Relaxed point defects in Ge2MgLi4Se7 (Cc)

Each is one defect in a periodic cell, named by the atoms that it adds and removes. Nearby atoms may have rearranged, and its site needn't be the most stable one. Unless it was free, the lattice is the bulk crystal's, which may come from another functional.

Li in place of one Mg atom (Ge16Li33Mg7Se56, charge -1), relaxed in r2SCAN:
112
Lattice="0.7787 7.142 -10.6475 0.7787 -7.142 -10.6475 -17.7056 0 -0.2424" pbc="T T T"
Li -13.85 -1.316 -19.106
Se -1.979 -1.42 -18.97
Li -1.217 0.937 -18.321
Se -7.043 1.182 -18.047
Li -15.142 2.398 -17.699
Li -6.223 -1.148 -17.583
Se -11.999 -1.213 -17.372
Se -3.13 2.36 -17.236
Li -11.445 1.232 -16.801
Se -8.164 -2.577 -16.672
Li -2.588 -2.274 -16.684
Se 0.67 0.992 -16.547
Ge -16.519 -1.198 -16.271
Ge -7.652 2.325 -16.133
Se -13.388 2.53 -15.864
Se -4.544 -1.018 -15.71
Ge -12.79 -2.402 -15.487
Ge -3.94 1.204 -15.396
Se -9.511 1.265 -15.131
Se -0.643 -2.3 -15.007
Li -9.045 -1.227 -14.684
Se -14.69 -1.177 -14.608
Li -0.213 2.314 -14.581
Se -5.87 2.408 -14.467
Se -11.19 -2.151 -13.755
Li -14.235 1.339 -13.801
Se -11.209 4.995 -13.76
Li -5.357 -2.213 -13.658
Li -5.38 4.926 -13.67
Se -2.373 1.426 -13.625
Mg -10.45 -4.522 -13.119
Mg -10.456 2.62 -13.124
Mg -1.607 -0.944 -13.018
Se -16.249 -4.728 -12.874
Se -16.283 2.412 -12.85
Se -7.425 -1.162 -12.723
Li -15.497 -2.398 -12.38
Li -15.492 4.744 -12.375
Li -6.63 -5.99 -12.254
Li -6.635 1.17 -12.25
Se -12.393 1.232 -12.055
Se -12.379 -5.911 -12.048
Se -3.527 -2.349 -11.919
Se -3.545 4.803 -11.95
Li -11.828 -1.214 -11.476
Li -11.832 5.93 -11.473
Li -2.953 -4.8 -11.301
Se -8.553 -4.548 -11.346
Li -2.976 2.377 -11.346
Se -8.569 2.589 -11.346
Se 0.284 -0.966 -11.222
Se 0.31 6.186 -11.242
Ge -16.913 1.27 -10.943
Ge -8.037 -2.315 -10.814
Ge -8.05 4.823 -10.813
Ge 0.775 -5.844 -10.719
Se -13.77 -2.507 -10.533
Se -13.773 4.635 -10.524
Se -4.935 -6.099 -10.419
Se -4.924 1.067 -10.4
Ge -13.183 -4.722 -10.166
Ge -13.185 2.421 -10.173
Ge -4.317 -1.144 -10.049
Ge -4.294 5.987 -10.041
Se -9.886 -1.247 -9.805
Se -9.897 5.895 -9.805
Se -1.02 -4.825 -9.661
Se -1.029 2.364 -9.675
Li -9.438 -5.896 -9.359
Li -9.436 1.247 -9.358
Se -15.093 -5.943 -9.309
Li -0.597 -2.355 -9.251
Se -15.093 1.188 -9.291
Se -6.224 -2.397 -9.169
Se -6.236 4.753 -9.184
Li -0.592 4.889 -9.225
Li -14.612 -1.332 -8.464
Se -11.587 -4.976 -8.433
Se -11.591 2.167 -8.438
Li -5.714 -4.944 -8.312
Se -2.737 -1.39 -8.305
Li -5.752 2.253 -8.332
Mg -10.839 -2.606 -7.801
Mg -10.843 4.542 -7.798
Mg -1.995 0.993 -7.683
Se -16.668 -2.385 -7.527
Se -16.668 4.755 -7.508
Se -7.813 1.178 -7.4
Li -15.881 2.433 -7.043
Li -7.019 -1.158 -6.933
Se -12.768 -1.207 -6.73
Se -3.919 2.389 -6.592
Li -12.212 1.234 -6.151
Se -8.95 -2.58 -6.02
Li -3.374 -2.371 -6.026
Se -0.1 1.002 -5.898
Ge -17.296 -1.239 -5.624
Ge -8.43 2.329 -5.492
Se -14.148 2.525 -5.207
Se -5.307 -1.04 -5.089
Ge -13.575 -2.403 -4.856
Ge -4.704 1.169 -4.727
Se -10.278 1.262 -4.48
Se -1.425 -2.309 -4.355
Se -15.477 -1.164 -3.97
Li -9.835 -1.235 -4.039
Li -0.975 2.359 -3.906
Se -6.622 2.401 -3.841
Li -14.986 1.347 -3.142
Se -3.131 1.427 -2.978
Mg -2.377 -0.953 -2.341
Se -8.229 -1.168 -2.081
